Relaxed crystal structures

LaLuTe2 (R-3m), relaxed in r2SCAN+rVV10:
{"group": "R-3m", "cell": {"a": 4.319, "c": 22.543}, "sites": [["La", "3a", 0, 0, 0], ["Lu", "3b", 0, 0, 0.5], ["Te", "6c", 0, 0, 0.2415]]}

LaInTe (P4/nmm), relaxed in PBEsol:
{"group": "P4/nmm", "origin": 2, "cell": {"a": 4.469, "c": 8.897}, "sites": [["In", "2a", 0.75, 0.25, 0], ["La", "2c", 0.25, 0.25, 0.3022], ["Te", "2c", 0.25, 0.25, 0.6653]]}

LaYSbTe (R3m), relaxed in r2SCAN+rVV10:
{"group": "R3m", "cell": {"a": 4.475, "c": 21.999}, "sites": [["La", "3a", 0, 0, 0], ["Sb", "3a", 0, 0, 0.7516], ["Y", "3a", 0, 0, 0.4934], ["Te", "3a", 0, 0, 0.2416]]}

LaThSbTe (R3m), relaxed in r2SCAN+rVV10:
{"group": "R3m", "cell": {"a": 4.531, "c": 22.257}, "sites": [["La", "3a", 0, 0, 0], ["Sb", "3a", 0, 0, 0.7494], ["Th", "3a", 0, 0, 0.4951], ["Te", "3a", 0, 0, 0.2457]]}
